Computed properties of BeY2As2Te (P-6m2)

This crystal was modelled from BeLa2P2Se (P-6m2; itself a randomly generated crystal) by replacing P by As, then replacing Se by Te, then replacing La by Y.

PBEsol: plane-wave DFT, gave the structure
HSE06: hybrid DFT, at the PBEsol geometry
SevenNet-l3i5: machine-learned potential, relaxed for itself
r2SCAN: meta-GGA DFT, relaxed for itself

Computing times, on virtual CPUs of a shared Intel Xeon (Granite Rapids) server
Method | k-points | One run
PBEsol | 9×9×3 | 73 s on 1 CPU
r2SCAN | 9×9×3 | 28 s on 1 CPU
HSE06 | 5×5×2 | 2.1 min on 2 CPUs
SevenNet-l3i5 | n/a | under 1 s on 1 CPU
One run is the wall time to compute the 6-atom cell from scratch, at fixed geometry with those k-points, plus any analysis of its bands, orbitals and charges, which differs between methods.

A machine-learned potential finds that this structure, once disturbed, distorts and gains at least 98 meV per atom. Spin-orbit coupling is left out of the properties listed below, though the crystal holds Te.

The crystal is hexagonal (P-6m2). Its primitive cell in POSCAR format:
BeY2As2Te
1.0
4.3282 0 0
-2.1641 3.7483 0
0 0 10.5984
Be As Te Y
1 2 1 2
Direct
0.6667 0.3333 0.5
0.6667 0.3333 0.3056
0.6667 0.3333 0.6944
0 0 0
0.3333 0.6667 0.8089
0.3333 0.6667 0.1911

Y has 3 As at 2.78 and 3 Te at 3.22 Å.

Property | PBEsol | HSE06 | SevenNet-l3i5 | r2SCAN
Band gap (eV) | 0.69 | 1.40 | n/a | 1.22
Formation energy (eV/atom) | −0.802 | n/a | −0.863 | −1.079
Volume per atom (Å³) | 28.66 | n/a | 29.13 | 29.61
Harmonic-mean electron mass (m_e) | 0.528 | n/a | n/a | 0.570
Harmonic-mean hole mass (m_e) | 0.28 | n/a | n/a | 0.34

In PBEsol the gap is indirect; the valence edge is mainly As p and Te p; the conduction edge is mainly Y d.

At 0 K, PBEsol finds it unstable against strain.